Relaxed crystal structures

NaCl3 (Pm-3n), relaxed in r2SCAN:
{"group": "Pm-3n", "cell": {"a": 5.461}, "sites": [["Na", "2a", 0, 0, 0], ["Cl", "6c", 0.25, 0, 0.5]]}

NaCl3 (Pnma), relaxed in r2SCAN:
{"group": "Pnma", "cell": {"a": 8.424, "b": 5.595, "c": 8.097}, "sites": [["Na", "4c", 0.8168, 0.25, 0.4406], ["Cl", "4c", 0.1408, 0.25, 0.3631], ["Cl", "4c", 0.3781, 0.25, 0.552], ["Cl", "4c", 0.583, 0.25, 0.708]]}

NaCl3 (R-3m), relaxed in r2SCAN:
{"group": "R-3m", "cell": {"a": 4.297, "c": 21.664}, "sites": [["Na", "3a", 0, 0, 0], ["Cl", "3b", 0, 0, 0.5], ["Cl", "6c", 0, 0, 0.3942]]}

NaCl3 (Pa-3), relaxed in r2SCAN:
{"group": "Pa-3", "cell": {"a": 7.345}, "sites": [["Na", "4a", 0, 0, 0], ["Cl", "4b", 0.5, 0.5, 0.5], ["Cl", "8c", 0.3203, 0.3203, 0.3203]]}

NaCl3 (Pc), relaxed in r2SCAN:
{"group": "Pc", "cell": {"a": 7.529, "b": 8.549, "c": 7.168, "beta": 105.53}, "sites": [["Na", "2a", 0, 0.0905, 0], ["Na", "2a", 0.3936, 0.2025, 0.536], ["Cl", "2a", 0.0987, 0.3591, 0.2403], ["Cl", "2a", 0.267, 0.0479, 0.8109], ["Cl", "2a", 0.453, 0.3125, 0.9533], ["Cl", "2a", 0.6012, 0.484, 0.5393], ["Cl", "2a", 0.7656, 0.1249, 0.6242], ["Cl", "2a", 0.9365, 0.2534, 0.4198]]}

NaCl3 (Cmcm), relaxed in r2SCAN:
{"group": "Cmcm", "cell": {"a": 5.523, "b": 5.529, "c": 13.889}, "sites": [["Na", "4c", 0, 0.8365, 0.25], ["Cl", "4c", 0, 0.3432, 0.25], ["Cl", "8f", 0, 0.0973, 0.063]]}

NaCl3 (Cmcm), relaxed in r2SCAN:
{"group": "Cmcm", "cell": {"a": 4.249, "b": 8.954, "c": 10.94}, "sites": [["Na", "4c", 0, 0.6129, 0.25], ["Cl", "4c", 0, 0.3079, 0.25], ["Cl", "8f", 0, 0.0901, 0.0607]]}

NaCl3 (P212121), relaxed in r2SCAN:
{"group": "P2_12_12_1", "cell": {"a": 6.928, "b": 7.816, "c": 8.035}, "sites": [["Na", "4a", 0.1719, 0.0855, 0.1098], ["Cl", "4a", 0.0078, 0.3844, 0.6594], ["Cl", "4a", 0.0147, 0.1482, 0.5227], ["Cl", "4a", 0.0485, 0.8737, 0.3636]]}
